Relaxed crystal structures

MgGe4O9 (P321), relaxed in r2SCAN:
{"group": "P321", "cell": {"a": 10.773, "c": 4.809}, "sites": [["Mg", "3e", 0.3073, 0, 0], ["Ge", "1a", 0, 0, 0], ["Ge", "2d", "1/3", "2/3", 0.1411], ["Ge", "3f", 0.8157, 0, 0.5], ["Ge", "6g", 0.1444, 0.6424, 0.6344], ["O", "3f", 0.4868, 0, 0.5], ["O", "6g", 0.0529, 0.1608, 0.2417], ["O", "6g", 0.0961, 0.7706, 0.7414], ["O", "6g", 0.1746, 0.5508, 0.9057], ["O", "6g", 0.2556, 0.5046, 0.3568]]}

PbGe4O9 (P321), relaxed in r2SCAN:
{"group": "P321", "cell": {"a": 11.427, "c": 4.765}, "sites": [["Pb", "3e", 0.3263, 0, 0], ["Ge", "1a", 0, 0, 0], ["Ge", "2d", "1/3", "2/3", 0.1113], ["Ge", "3f", 0.8197, 0, 0.5], ["Ge", "6g", 0.1493, 0.6587, 0.6021], ["O", "3f", 0.5124, 0, 0.5], ["O", "6g", 0.0608, 0.1537, 0.2374], ["O", "6g", 0.1084, 0.7837, 0.7065], ["O", "6g", 0.1803, 0.5793, 0.8819], ["O", "6g", 0.25, 0.5115, 0.333]]}
